Relaxed point defects in CuGa3TeS4 (P1)

Each is one defect in a periodic cell, named by the atoms that it adds and removes. Nearby atoms may have rearranged, and its site needn't be the most stable one. Unless it was free, the lattice is the bulk crystal's, which may come from another functional.

Cu in place of one Ga atom (Cu7Ga17S24Te6, charge -2), relaxed in r2SCAN:
54
Lattice="2.3291 -3.683 -9.2459 -7.9196 4.6479 -4.6206 1.7246 12.972 -0.0124" pbc="T T T"
Ga -5.739 4.44 -11.815
S -4.701 6.43 -11.77
S -3.845 12.885 -11.802
Ga -2.51 6.016 -11.209
Ga -1.679 12.561 -11.171
S -2.219 1.483 -10.918
S -1.362 7.955 -10.916
Cu 0.841 7.584 -10.217
Cu -0.052 1.183 -10.142
S -5.717 3.216 -9.906
S 0.959 3.208 -9.897
S -4.807 9.694 -9.914
S 1.766 9.696 -9.9
Te -2.568 4.644 -8.966
Te -1.73 11.112 -8.988
Ga -0.031 4.327 -8.297
Ga -6.721 4.408 -8.259
Ga -5.926 10.908 -8.345
Ga 0.769 10.896 -8.267
S -0.021 0.089 -8.065
S -5.789 6.576 -8.081
S 0.849 6.556 -8.109
S -4.912 13.07 -8.087
S -3.389 1.769 -7.153
Ga 3.02 6.229 -7.219
Ga -3.566 6.272 -7.192
S -2.524 8.265 -7.16
Ga -2.744 12.758 -7.201
Ga -1.23 1.417 -6.486
Ga -0.366 7.827 -6.491
S -5.828 9.803 -6.34
S 0.784 9.784 -6.3
S -4.937 16.296 -6.287
S -0.105 3.338 -6.226
Cu 2.071 2.987 -5.552
Cu 2.948 9.449 -5.563
Cu -4.506 2.98 -5.542
Cu -3.684 9.444 -5.536
S -3.569 5.084 -5.266
S -2.697 11.542 -5.293
Te -7.088 6.465 -4.354
Te -6.21 12.953 -4.392
Te -0.468 6.519 -4.313
Te 0.409 12.913 -4.35
Ga -3.73 12.729 -3.655
Ga -4.558 6.335 -3.643
S -3.619 8.424 -3.458
S -2.766 14.903 -3.462
Ga -2.293 1.611 -2.551
S -0.386 10.114 -2.583
S -1.277 3.619 -2.532
Cu -1.48 8.136 -2.537
Ga 1.689 9.794 -1.956
Ga 0.889 3.271 -1.918

Cu in place of one Ga atom (Cu7Ga17S24Te6, charge -1, atomic moments summing to 0.8 μB), loosely relaxed in r2SCAN:
54
Lattice="2.3291 -3.683 -9.2459 -7.9196 4.6479 -4.6206 1.7246 12.972 -0.0124" pbc="T T T"
Ga -5.736 4.422 -11.812
S -4.724 6.427 -11.782
S -3.838 12.887 -11.805
Ga -2.547 6.03 -11.198
Ga -1.673 12.557 -11.171
S -2.22 1.487 -10.909
S -1.373 7.957 -10.921
Cu 0.842 7.549 -10.28
Cu -0.049 1.144 -10.157
Cu -4.967 14.095 -10.19
S -5.707 3.206 -9.9
S 0.93 3.187 -9.882
S -4.84 9.694 -9.916
S 1.79 9.663 -9.92
Te -2.594 4.639 -8.973
Te -1.735 11.108 -8.988
Ga -0.082 4.343 -8.29
Ga -6.714 4.408 -8.266
Ga -5.901 10.894 -8.314
Ga 0.769 10.876 -8.288
S -0.017 0.07 -8.068
S -5.785 6.574 -8.078
S 0.837 6.554 -8.104
S -4.906 13.059 -8.094
S -3.395 1.773 -7.163
Ga 3.026 6.237 -7.219
Ga -3.57 6.273 -7.186
S -2.534 8.271 -7.162
Ga -2.73 12.753 -7.194
Ga -1.236 1.424 -6.512
Ga -0.38 7.856 -6.506
S -5.833 9.797 -6.316
S 0.791 9.79 -6.306
S -4.944 16.294 -6.288
S -0.108 3.352 -6.226
Cu 2.064 2.977 -5.554
Cu -4.5 2.999 -5.549
Cu -3.682 9.45 -5.53
S -3.549 5.087 -5.258
S -2.689 11.538 -5.286
Te -7.076 6.456 -4.353
Te -6.221 12.937 -4.386
Te 0.422 12.934 -4.37
Te -0.461 6.605 -4.247
Ga -3.726 12.733 -3.664
Ga -4.552 6.332 -3.635
S -2.765 14.904 -3.471
S -3.631 8.446 -3.437
Ga -2.294 1.602 -2.568
S -0.349 10.116 -2.649
S -1.27 3.61 -2.546
Cu -1.478 8.22 -2.421
Ga 0.892 3.257 -1.913
Ga 1.741 9.761 -1.946

Ga in place of one S atom (Cu6Ga19S23Te6, charge +1), loosely relaxed in r2SCAN:
54
Lattice="2.3291 -3.683 -9.2459 -7.9196 4.6479 -4.6206 1.7246 12.972 -0.0124" pbc="T T T"
Ga -5.707 4.456 -11.792
Ga -4.86 10.879 -11.8
S -3.861 12.902 -11.809
S -4.617 6.437 -11.725
Ga -1.667 12.594 -11.247
S -2.266 1.538 -10.863
Ga -2.487 6.108 -10.881
Ga -1.166 8.309 -10.763
Cu -0.102 1.158 -10.162
Cu 1.135 7.523 -9.993
S 1.615 9.685 -9.997
S -5.735 3.227 -9.893
S -4.842 9.669 -9.886
S 0.942 3.197 -9.847
Te -1.733 10.995 -9.125
Te -2.658 4.518 -8.855
Ga -6.77 4.436 -8.289
Ga -5.897 10.871 -8.266
Ga 0.739 10.907 -8.258
Ga -0.14 4.344 -8.224
S -0.021 0.073 -8.088
S -5.813 6.585 -8.071
S -4.98 13.056 -8.118
S 0.811 6.519 -7.988
S -3.429 1.679 -7.291
Ga -3.616 6.288 -7.174
S -2.567 8.293 -7.158
Ga -2.819 12.687 -7.227
Ga -1.285 1.371 -6.552
Ga -0.428 7.915 -6.477
S -5.861 9.811 -6.262
S 0.776 9.809 -6.283
S -5.037 16.322 -6.305
S -0.103 3.266 -6.232
Cu -4.546 3.032 -5.795
Cu 2.069 2.944 -5.571
Cu 2.95 9.462 -5.579
Cu -3.696 9.471 -5.509
S -3.588 5.108 -5.265
S -2.733 11.572 -5.291
Te 0.365 12.918 -4.38
Te -6.189 12.955 -4.359
Te -0.486 6.438 -4.335
Te -7.14 6.459 -4.349
Ga -3.621 13.014 -3.722
Ga -4.625 6.288 -3.627
S -2.713 15.159 -3.649
S -3.677 8.469 -3.381
Ga -2.332 1.677 -2.68
S -0.472 10.079 -2.551
S -1.273 3.638 -2.507
Ga -1.506 8.047 -2.534
Ga 0.887 3.257 -1.898
Ga 1.735 9.748 -1.917

Ga in place of one S atom (Cu6Ga19S23Te6, charge +3), loosely relaxed in r2SCAN:
54
Lattice="2.3291 -3.683 -9.2459 -7.9196 4.6479 -4.6206 1.7246 12.972 -0.0124" pbc="T T T"
Ga -4.792 10.867 -11.871
Ga -5.741 4.371 -11.815
S -4.739 6.401 -11.833
S -3.848 12.895 -11.848
Ga -1.667 12.661 -11.29
Ga -2.647 6.18 -10.994
S -2.181 1.528 -10.886
Cu -0.012 1.135 -10.192
Cu 1.389 7.496 -9.989
S -5.668 3.167 -9.906
S 1.001 3.202 -9.9
S -4.859 9.6 -9.918
S 1.782 9.666 -9.947
Ga -2.614 8.579 -9.683
Te -1.583 11.151 -9.117
Te -2.604 4.543 -8.978
Ga -0.092 4.321 -8.272
Ga -6.714 4.353 -8.294
Ga 0.897 10.856 -8.263
Ga -5.886 10.879 -8.234
S -0.009 0.064 -8.101
S -5.797 6.531 -8.088
S -4.927 13.022 -8.149
S 0.9 6.495 -8.047
Ga -2.743 12.728 -7.304
S -3.394 1.73 -7.226
Ga -3.648 6.147 -7.193
S -2.554 8.211 -7.24
Ga -1.238 1.371 -6.535
Ga -0.305 7.871 -6.548
S -0.113 3.303 -6.251
S -5.83 9.782 -6.274
S 0.773 9.813 -6.268
S -4.982 16.264 -6.285
Cu 2.039 2.859 -5.59
Cu -4.529 2.971 -5.617
Cu 2.945 9.449 -5.61
Cu -3.68 9.504 -5.58
S -2.629 11.557 -5.355
S -3.542 5.086 -5.235
Te -7.064 6.426 -4.356
Te -0.465 6.413 -4.397
Te -6.18 12.84 -4.403
Te 0.435 12.875 -4.393
Ga -3.661 13.206 -4.274
Ga -4.579 6.348 -3.624
S -2.645 15.038 -3.499
S -3.628 8.57 -3.404
Ga -2.149 1.59 -2.606
S -1.218 3.621 -2.56
Ga -1.448 8.085 -2.57
S -0.399 10.092 -2.598
Ga 1.764 9.726 -1.991
Ga 0.913 3.217 -1.904

Ga in place of one S atom (Cu6Ga19S23Te6, charge -1), loosely relaxed in r2SCAN:
54
Lattice="2.3291 -3.683 -9.2459 -7.9196 4.6479 -4.6206 1.7246 12.972 -0.0124" pbc="T T T"
S -4.881 6.392 -11.84
Ga -4.811 10.817 -11.777
S -3.819 12.855 -11.789
Ga -1.606 12.558 -11.27
Ga -2.71 6.341 -11.043
S -2.23 1.522 -10.896
Ga -1.087 8.135 -10.517
Cu -0.07 1.155 -10.19
Cu 1.135 7.651 -9.966
S -5.745 3.187 -9.917
S 0.922 3.231 -9.881
S -4.846 9.616 -9.851
S 1.982 9.794 -9.937
Te -1.722 10.961 -9.165
Te -2.669 4.562 -8.974
Ga 0.763 10.849 -8.357
Ga -6.76 4.412 -8.309
Ga -0.163 4.406 -8.277
Ga -5.881 10.855 -8.257
S -0.082 0.056 -8.12
S -5.805 6.566 -8.086
S -4.949 13.026 -8.119
S 0.921 6.511 -7.971
S -3.438 1.678 -7.298
Ga -2.762 12.645 -7.251
Ga 2.112 -0.268 -7.216
Ga -3.578 6.238 -7.216
S -2.547 8.253 -7.174
Ga -1.301 1.389 -6.578
Ga -0.385 7.885 -6.542
S -0.175 3.317 -6.274
S -5.833 9.784 -6.256
S 0.783 9.799 -6.341
S -4.985 16.291 -6.337
Cu -4.507 2.997 -5.722
Cu 1.997 2.945 -5.57
Cu 2.94 9.419 -5.588
Cu -3.65 9.448 -5.532
S -3.562 5.094 -5.285
S -2.699 11.537 -5.325
Te 0.379 12.94 -4.4
Te -6.151 12.951 -4.379
Te -7.034 6.446 -4.341
Te -0.458 6.503 -4.326
Ga -4.524 6.339 -3.635
S -2.688 15.055 -3.612
Ga -3.612 12.775 -3.544
S -3.641 8.492 -3.399
Ga -2.296 1.675 -2.63
S -1.23 3.657 -2.55
Ga -1.492 8.145 -2.534
S -0.434 10.152 -2.502
Ga 0.904 3.237 -1.892
Ga 1.742 9.733 -1.917

Ga in place of one S atom (Cu6Ga19S23Te6, charge -3), loosely relaxed in r2SCAN:
54
Lattice="2.3291 -3.683 -9.2459 -7.9196 4.6479 -4.6206 1.7246 12.972 -0.0124" pbc="T T T"
Te -4.749 2.817 -13.534
Ga -4.865 10.874 -11.851
Ga -5.69 4.496 -11.793
S -3.81 12.871 -11.792
S -4.816 6.527 -11.633
Ga -2.495 6.085 -11.331
Ga -1.643 12.485 -11.163
S -2.237 1.386 -10.856
S -1.374 8.118 -10.841
Cu 0.783 7.648 -10.183
Cu -4.943 14.114 -10.194
Cu -0.06 1.198 -10.131
S -5.722 3.241 -9.881
S -4.808 9.723 -9.91
S 1.783 9.74 -9.897
S 1.031 3.214 -9.791
Te -2.582 4.679 -9.008
Te -1.723 11.09 -8.953
Ga -5.922 10.945 -8.364
Ga -0.124 4.375 -8.255
Ga 0.784 10.945 -8.266
Ga -6.693 4.456 -8.241
S 0.868 6.562 -8.081
S -4.888 13.104 -8.096
S -0.01 0.128 -8.035
S -5.771 6.602 -8.007
S -2.485 8.209 -7.414
S -3.354 1.836 -7.224
Ga -2.677 12.82 -7.221
Ga -3.517 6.199 -7.117
Ga -1.234 1.459 -6.495
Ga -0.405 7.897 -6.543
S -5.824 9.861 -6.382
S 0.809 9.805 -6.306
S -4.913 16.342 -6.259
S -0.158 3.4 -6.186
Cu -3.628 9.449 -5.9
Cu -4.482 2.958 -5.572
Cu 1.988 3.056 -5.437
S -2.67 11.53 -5.38
S -3.55 5.006 -5.236
Te -6.131 12.931 -4.364
Te -1.296 -0.011 -4.326
Te -0.452 6.595 -4.322
Ga -3.627 8.625 -3.75
Ga -3.622 12.671 -3.651
Ga -4.391 6.393 -3.54
S -2.733 14.881 -3.503
Ga -2.277 1.663 -2.545
S -1.239 3.658 -2.51
S -0.27 10.155 -2.453
Ga -1.673 8.275 -2.437
Ga 1.837 9.779 -1.882
Ga 0.921 3.28 -1.83

Ga in place of one S atom (Cu6Ga19S23Te6, charge +2, atomic moments summing to 0.7 μB), loosely relaxed in r2SCAN:
54
Lattice="2.3291 -3.683 -9.2459 -7.9196 4.6479 -4.6206 1.7246 12.972 -0.0124" pbc="T T T"
Ga -4.787 10.869 -11.9
Ga -5.648 4.445 -11.816
S -4.682 6.496 -11.828
S -3.826 12.885 -11.82
Ga -1.627 12.543 -11.375
Ga -2.464 6.596 -11.138
S -2.203 1.451 -10.947
Cu -0.038 1.101 -10.213
Cu -4.913 14.122 -10.202
S 0.946 3.177 -9.951
Cu 1.365 7.509 -10.018
S 1.769 9.677 -9.974
S -5.64 3.211 -9.912
S -4.887 9.665 -9.894
Ga -2.651 8.754 -9.517
Te -2.534 4.741 -9.174
Te -1.583 11.25 -9.046
Ga -0.105 4.326 -8.32
Ga -6.721 4.378 -8.309
Ga 0.918 10.868 -8.272
Ga -5.891 10.929 -8.198
S 0.035 0.077 -8.104
S -5.795 6.55 -8.105
S 0.902 6.501 -8.066
S -4.921 13.064 -8.109
S -3.382 1.756 -7.245
Ga -3.629 6.11 -7.24
S -2.552 8.19 -7.165
Ga -2.783 12.789 -7.146
Ga -1.233 1.38 -6.553
Ga -0.277 7.875 -6.552
S -0.116 3.323 -6.291
S -5.849 9.765 -6.275
S 0.83 9.804 -6.282
S -4.969 16.312 -6.296
Cu -4.519 2.946 -5.615
Cu 2.037 2.904 -5.6
Cu -3.697 9.44 -5.575
S -3.527 5.036 -5.278
S -2.64 11.459 -5.344
Te -7.062 6.448 -4.361
Te -0.445 6.418 -4.403
Te -6.228 12.877 -4.432
Te 0.427 12.887 -4.416
Ga -4.555 6.303 -3.666
Ga -3.738 12.499 -3.625
S -3.621 8.497 -3.465
S -2.784 14.772 -3.545
Ga -2.3 1.586 -2.66
S -1.269 3.587 -2.6
Ga -1.471 8.087 -2.605
S -0.395 10.089 -2.611
Ga 0.871 3.21 -1.932
Ga 1.778 9.769 -1.935

Ga in place of one S atom (Cu6Ga19S23Te6, charge -2, atomic moments summing to 0.6 μB), relaxed in r2SCAN:
54
Lattice="2.3291 -3.683 -9.2459 -7.9196 4.6479 -4.6206 1.7246 12.972 -0.0124" pbc="T T T"
Ga -5.692 4.478 -11.803
Ga -4.868 10.886 -11.81
S -3.815 12.882 -11.774
S -4.855 6.538 -11.671
Ga -2.563 6.194 -11.383
Ga -1.641 12.533 -11.153
S -2.206 1.437 -10.932
S -1.39 8.127 -10.831
Cu 0.774 7.643 -10.177
Cu -4.938 14.118 -10.172
Cu -0.051 1.199 -10.143
S -5.71 3.245 -9.882
S -4.804 9.712 -9.876
S 1.764 9.731 -9.902
S 1.037 3.227 -9.831
Te -2.556 4.71 -9.1
Te -1.716 11.096 -8.956
Ga -0.113 4.388 -8.292
Ga -5.88 10.934 -8.308
Ga 0.786 10.931 -8.254
Ga -6.692 4.448 -8.243
S -0.006 0.117 -8.057
S 0.87 6.571 -8.076
S -4.883 13.096 -8.069
S -5.764 6.602 -8.025
S -3.362 1.793 -7.232
Ga -3.517 6.17 -7.194
S -2.493 8.2 -7.243
Ga -2.687 12.786 -7.207
Ga -1.229 1.447 -6.518
Ga -0.355 7.879 -6.504
S -5.853 9.844 -6.309
S 0.811 9.81 -6.278
S -4.916 16.344 -6.253
S -0.169 3.404 -6.23
Cu -3.653 9.546 -5.845
Cu -4.493 2.922 -5.592
Cu 1.971 3.065 -5.448
S -3.522 4.962 -5.316
S -2.649 11.561 -5.304
Te -1.282 -0.01 -4.341
Te -7.099 6.453 -4.308
Te -0.417 6.555 -4.296
Te -6.146 12.953 -4.343
Ga -4.441 6.315 -3.693
Ga -3.649 8.546 -3.629
Ga -3.643 12.744 -3.619
S -2.731 14.917 -3.49
Ga -2.272 1.656 -2.551
S -1.236 3.652 -2.519
Ga -1.581 8.264 -2.48
S -0.276 10.169 -2.462
Ga 1.831 9.789 -1.87
Ga 0.91 3.248 -1.837

Ga in place of one Te atom (Cu6Ga19S24Te5, charge +1), loosely relaxed in r2SCAN:
54
Lattice="2.3291 -3.683 -9.2459 -7.9196 4.6479 -4.6206 1.7246 12.972 -0.0124" pbc="T T T"
S -4.673 6.223 -11.881
Ga -5.705 4.136 -11.797
Ga -4.852 10.956 -11.832
S -3.816 12.991 -11.838
Ga -1.685 12.552 -11.177
Ga -2.546 6.051 -11.124
S -1.314 7.961 -10.902
S -2.285 1.538 -10.828
Cu -0.078 1.198 -10.161
Cu 0.846 7.581 -10.201
Cu -4.975 14.071 -10.148
S 0.941 3.262 -9.898
S -4.83 9.692 -9.949
S -5.674 3.131 -9.775
S 2.018 9.91 -9.832
Ga 2.418 -1.903 -9.235
Te -1.731 11.084 -9.016
Te -2.579 4.635 -8.939
Ga -6.701 4.421 -8.253
Ga -0.071 4.473 -8.271
Ga -5.869 10.795 -8.251
S -5.759 6.574 -8.223
Ga 0.751 11.021 -8.222
S 0.88 6.646 -8.094
S -4.93 13.003 -8.065
S -0.023 0.17 -8.045
Ga -3.612 6.345 -7.252
S -3.435 1.775 -7.166
S -2.54 8.31 -7.167
Ga -2.728 12.727 -7.193
Ga -1.261 1.48 -6.52
Ga -0.375 7.958 -6.538
S -0.06 3.377 -6.284
S -5.903 9.686 -6.269
S 0.803 9.86 -6.273
S -5.038 16.368 -6.212
Cu 2.132 2.91 -5.741
Cu -4.601 2.913 -5.574
Cu -3.722 9.482 -5.569
S -3.801 5.081 -5.338
S -2.679 11.523 -5.276
Te -0.454 6.496 -4.373
Te -1.296 0.028 -4.337
Te -6.213 12.935 -4.344
Ga -3.706 12.724 -3.66
Ga -4.093 6.193 -3.492
S -3.6 8.426 -3.468
S -2.776 14.912 -3.458
Ga -2.28 1.731 -2.626
S -1.297 3.729 -2.586
Ga -1.358 8.15 -2.563
S -0.341 10.155 -2.572
Ga 0.866 3.062 -1.961
Ga 1.799 9.741 -1.901

Ga in place of one Te atom (Cu6Ga19S24Te5, charge +3), loosely relaxed in r2SCAN:
54
Lattice="2.3291 -3.683 -9.2459 -7.9196 4.6479 -4.6206 1.7246 12.972 -0.0124" pbc="T T T"
S -4.609 6.454 -11.934
S -3.772 12.928 -11.785
Ga -2.483 6.07 -11.101
Ga -1.591 12.493 -11.115
S -1.285 7.972 -10.892
S -2.291 1.514 -10.843
Cu 0.897 7.635 -10.185
Cu -0.119 1.256 -10.118
S -4.82 9.708 -9.956
S -5.672 3.263 -9.89
S 0.952 3.254 -9.896
S 1.996 9.7 -9.812
Te -2.592 4.598 -8.958
Te -1.688 11.052 -8.972
Ga -5.838 10.971 -8.354
Ga -0.083 4.439 -8.273
Ga -6.764 4.412 -8.243
Ga 0.812 10.909 -8.218
S -0.026 0.147 -8.052
S -5.752 6.546 -8.116
S 0.862 6.605 -8.097
S -4.892 13.12 -8.112
Ga 3.034 6.24 -7.268
S -3.455 1.779 -7.175
Ga -3.51 6.285 -7.19
S -2.526 8.288 -7.186
Ga -2.713 12.717 -7.19
Ga 1.916 0.195 -6.792
Ga -1.322 1.47 -6.504
Ga -0.374 7.913 -6.534
S -0.079 3.337 -6.262
S -5.815 9.842 -6.343
S 0.795 9.828 -6.244
S -4.993 16.322 -6.218
Cu 2.098 2.913 -5.666
Cu -3.662 9.452 -5.57
Cu 2.957 9.531 -5.588
Cu -4.523 2.947 -5.514
S -3.627 5.044 -5.283
S -2.669 11.511 -5.283
Ga -7.415 5.21 -4.491
Te -0.451 6.46 -4.364
Te -6.171 12.929 -4.367
Te 0.396 12.907 -4.368
Ga -3.663 12.718 -3.651
Ga -4.526 6.18 -3.606
S -3.732 8.384 -3.491
S -2.71 14.888 -3.43
Ga -2.237 1.563 -2.562
Ga -1.474 8.1 -2.592
S -0.404 10.106 -2.581
Ga 0.917 3.484 -2.432
S -1.278 3.592 -2.377
Ga 1.722 9.698 -1.91

Ga in place of one Te atom (Cu6Ga19S24Te5, charge -1), relaxed in r2SCAN:
54
Lattice="2.3291 -3.683 -9.2459 -7.9196 4.6479 -4.6206 1.7246 12.972 -0.0124" pbc="T T T"
Ga -5.744 4.246 -11.822
S -4.681 6.335 -11.813
Ga -4.864 10.961 -11.839
S -3.817 12.973 -11.809
Ga -2.521 6.025 -11.203
Ga -1.677 12.547 -11.129
S -2.181 1.427 -10.901
S -1.338 7.954 -10.92
Cu -0.019 1.109 -10.177
Cu -5.792 7.597 -10.242
Cu 0.86 7.711 -10.195
S 0.94 3.221 -9.927
S -4.852 9.731 -9.939
S 1.9 9.799 -9.876
S -5.733 3.205 -9.795
Te -2.574 4.606 -9.004
Te -1.747 11.071 -8.973
Ga -0.079 4.424 -8.304
Ga -5.867 10.899 -8.272
Ga 0.771 10.956 -8.274
Ga -6.732 4.453 -8.226
S -0.046 0.134 -8.05
S -5.771 6.586 -8.13
S 0.858 6.614 -8.107
S -4.924 13.083 -8.071
S -3.443 1.777 -7.153
Ga -3.606 6.222 -7.199
S -2.568 8.237 -7.18
Ga -2.729 12.74 -7.19
Ga -0.404 7.918 -6.554
Ga -1.27 1.448 -6.53
S -0.049 3.34 -6.306
S -5.869 9.776 -6.325
S 0.777 9.825 -6.296
S -5.038 16.378 -6.202
Cu -3.711 9.441 -5.56
Cu 2.93 9.473 -5.552
Cu -4.577 2.992 -5.543
S -3.472 5.004 -5.301
S -2.705 11.517 -5.287
Te -0.434 6.484 -4.38
Te -6.221 12.945 -4.351
Te -1.316 0.006 -4.341
Ga -6.958 6.791 -4.342
Ga -4.751 6.08 -3.729
Ga -3.707 12.73 -3.66
S -3.651 8.362 -3.48
S -2.79 14.894 -3.456
S -1.293 3.68 -2.657
Ga -2.295 1.685 -2.571
Ga -1.469 8.115 -2.598
S -0.393 10.118 -2.544
Ga 0.82 3.168 -1.874
Ga 1.765 9.772 -1.889

Ga in place of one Te atom (Cu6Ga19S24Te5, charge -3), loosely relaxed in r2SCAN:
54
Lattice="2.3291 -3.683 -9.2459 -7.9196 4.6479 -4.6206 1.7246 12.972 -0.0124" pbc="T T T"
Ga -5.327 4.099 -12.154
S -4.638 6.365 -11.78
Ga -4.866 10.875 -11.79
S -3.846 12.887 -11.795
Ga -2.49 6.072 -11.215
Ga -1.652 12.614 -11.138
S -2.216 1.497 -10.954
S -1.336 8.007 -10.899
Cu -0.091 1.118 -10.182
Cu -5.78 7.532 -10.179
Cu 0.822 7.627 -10.166
Cu -4.934 14.13 -10.168
S -5.681 3.211 -9.897
S 0.94 3.222 -9.919
S -4.864 9.663 -9.89
S 1.721 9.758 -9.92
Te -2.558 4.639 -9.006
Te -1.745 11.126 -8.971
Ga -6.625 4.44 -8.311
Ga -0.093 4.394 -8.286
Ga 0.777 11 -8.259
Ga -5.863 10.843 -8.218
S -0.038 0.126 -8.078
S -5.754 6.576 -8.068
S 0.862 6.573 -8.08
S -4.92 13.057 -8.095
Ga -3.616 6.224 -7.182
S -2.541 8.247 -7.179
Ga -2.725 12.795 -7.205
S -3.418 1.816 -7.137
Ga -1.235 1.402 -6.572
Ga -0.395 7.912 -6.535
S -0.042 3.312 -6.296
S -5.835 9.775 -6.261
S 0.804 9.81 -6.304
S -4.98 16.307 -6.286
Ga -7.053 7.724 -6.027
Cu -3.673 9.481 -5.559
Cu -4.524 3.055 -5.533
S -2.667 11.575 -5.298
S -3.538 5.113 -5.247
Ga -7.428 5.838 -4.452
Te -0.428 6.476 -4.352
Te -6.19 12.93 -4.357
Te -1.264 0.038 -4.329
Ga -5.085 6.308 -3.805
Ga -3.668 12.763 -3.651
S -3.584 8.472 -3.466
S -2.777 14.933 -3.466
Ga -2.268 1.725 -2.579
Ga -1.473 8.137 -2.582
S -1.22 3.67 -2.529
S -0.357 10.113 -2.523
Ga 1.802 9.744 -1.912

Ga in place of one Te atom (Cu6Ga19S24Te5, charge +2, atomic moments summing to 0.7 μB), relaxed in r2SCAN:
54
Lattice="2.3291 -3.683 -9.2459 -7.9196 4.6479 -4.6206 1.7246 12.972 -0.0124" pbc="T T T"
S -4.673 6.272 -11.868
S -3.804 12.994 -11.852
Ga -5.764 4.252 -11.799
Ga -4.85 10.956 -11.846
Ga -1.675 12.552 -11.174
Ga -2.526 6.058 -11.104
S -1.314 7.974 -10.896
S -2.275 1.536 -10.82
Cu -0.066 1.193 -10.15
Cu 0.839 7.574 -10.193
Cu -4.964 14.093 -10.166
S 0.947 3.262 -9.894
S -4.828 9.705 -9.944
S -5.652 3.142 -9.839
S 1.987 9.874 -9.832
Ga 2.362 -1.964 -9.26
Te -1.745 11.083 -9.017
Te -2.577 4.623 -8.936
Ga -6.714 4.406 -8.295
Ga -0.068 4.47 -8.269
Ga -5.874 10.82 -8.253
S -5.75 6.563 -8.204
Ga 0.719 10.994 -8.215
S 0.876 6.639 -8.087
S -4.929 13.021 -8.075
S -0.041 0.158 -8.042
S -3.447 1.774 -7.175
Ga -3.575 6.334 -7.236
S -2.532 8.309 -7.169
Ga -2.734 12.719 -7.193
Ga -1.285 1.489 -6.505
Ga -0.375 7.943 -6.527
S -0.064 3.37 -6.276
S -5.878 9.7 -6.257
S 0.802 9.849 -6.263
S -5.019 16.368 -6.253
Cu 2.124 2.929 -5.702
Cu -4.6 2.913 -5.576
Cu -3.697 9.476 -5.567
S -3.803 5.079 -5.325
S -2.673 11.523 -5.274
Te -1.306 -0.004 -4.359
Te -0.457 6.476 -4.363
Te -6.207 12.942 -4.353
Ga -3.707 12.723 -3.663
Ga -4.074 6.199 -3.476
S -3.599 8.437 -3.457
S -2.767 14.912 -3.461
Ga -2.291 1.676 -2.634
Ga -1.355 8.158 -2.557
S -0.347 10.167 -2.571
S -1.277 3.677 -2.53
Ga 0.903 3.122 -2.013
Ga 1.79 9.742 -1.905

Ga in place of one Te atom (Cu6Ga19S24Te5, charge -2, atomic moments summing to 0.5 μB), loosely relaxed in r2SCAN:
54
Lattice="2.3291 -3.683 -9.2459 -7.9196 4.6479 -4.6206 1.7246 12.972 -0.0124" pbc="T T T"
Ga -5.618 4.193 -11.919
S -4.677 6.344 -11.789
Ga -4.861 10.937 -11.804
S -3.821 12.951 -11.825
Ga -2.519 6.023 -11.222
Ga -1.668 12.577 -11.136
S -2.169 1.44 -10.917
S -1.346 7.953 -10.917
Cu -0.019 1.106 -10.183
Cu -5.779 7.571 -10.206
Cu 0.838 7.675 -10.186
Cu -4.961 14.11 -10.166
S 0.949 3.221 -9.923
S -4.85 9.704 -9.908
S 1.827 9.77 -9.895
S -5.715 3.204 -9.815
Te -2.562 4.615 -9.005
Te -1.743 11.087 -8.977
Ga -0.076 4.407 -8.294
Ga 0.779 10.968 -8.276
Ga -6.685 4.446 -8.234
Ga -5.862 10.863 -8.234
S -0.029 0.127 -8.059
S -5.754 6.578 -8.099
S 0.859 6.595 -8.097
S -4.911 13.063 -8.077
Ga -3.601 6.215 -7.184
S -2.552 8.234 -7.173
Ga -2.72 12.752 -7.193
S -3.426 1.783 -7.147
Ga -1.249 1.425 -6.543
Ga -0.393 7.909 -6.544
S -0.037 3.322 -6.3
S -5.864 9.753 -6.286
S 0.793 9.816 -6.304
S -5.019 16.347 -6.216
Cu -3.703 9.444 -5.552
Cu -4.563 3.005 -5.548
S -3.46 5.016 -5.287
S -2.691 11.527 -5.291
Ga -7.147 6.376 -4.367
Te -0.426 6.484 -4.36
Te -1.287 0.021 -4.33
Te -6.208 12.942 -4.346
Ga -4.846 6.114 -3.764
Ga -3.697 12.73 -3.657
S -3.626 8.387 -3.474
S -2.787 14.897 -3.459
Ga -2.29 1.695 -2.568
S -1.261 3.668 -2.626
Ga -1.472 8.129 -2.592
S -0.372 10.117 -2.534
Ga 1.789 9.757 -1.9
Ga 0.831 3.104 -1.714

Ga in place of one Cu atom (Cu5Ga19S24Te6, charge +2), loosely relaxed in r2SCAN:
54
Lattice="2.3291 -3.683 -9.2459 -7.9196 4.6479 -4.6206 1.7246 12.972 -0.0124" pbc="T T T"
Ga -5.723 4.428 -11.804
S -4.674 6.435 -11.79
Ga -4.795 10.919 -11.806
S -3.822 12.932 -11.815
Ga -2.554 5.954 -11.156
Ga -1.666 12.58 -11.153
S -2.218 1.504 -10.894
S -1.367 7.954 -10.905
Cu -0.064 1.125 -10.178
Cu -5.817 7.612 -10.177
Ga 0.8 7.649 -10.21
Cu -4.933 14.113 -10.183
S -5.687 3.22 -9.892
S 0.963 3.188 -9.904
S -4.858 9.71 -9.913
S 1.79 9.692 -9.914
Te -2.616 4.581 -8.966
Te -1.749 11.098 -8.998
Ga -0.128 4.336 -8.3
Ga -6.706 4.425 -8.275
Ga -5.858 10.912 -8.269
Ga 0.715 10.938 -8.217
S -0.009 0.087 -8.087
S -5.776 6.59 -8.084
S 0.831 6.586 -8.099
S -4.921 13.086 -8.084
S -3.418 1.789 -7.172
Ga -3.595 6.264 -7.183
S -2.578 8.282 -7.206
Ga -2.713 12.76 -7.193
Ga -1.262 1.425 -6.544
Ga -0.461 7.965 -6.494
S -0.06 3.319 -6.284
S -5.86 9.836 -6.276
S 0.81 9.801 -6.268
S -4.991 16.34 -6.262
Cu -4.544 2.989 -5.561
Cu -3.697 9.472 -5.583
S -3.526 5.048 -5.279
S -2.668 11.53 -5.285
Te -0.447 6.446 -4.375
Te -7.083 6.47 -4.358
Te 0.435 12.915 -4.395
Te -6.206 12.909 -4.341
Ga -4.585 6.218 -3.667
Ga -3.675 12.782 -3.719
S -3.641 8.41 -3.492
S -2.763 14.924 -3.474
Ga -2.28 1.623 -2.674
Ga -1.496 8.02 -2.586
S -1.258 3.607 -2.532
S -0.408 10.078 -2.52
Ga 0.915 3.261 -1.912
Ga 1.861 9.745 -1.866
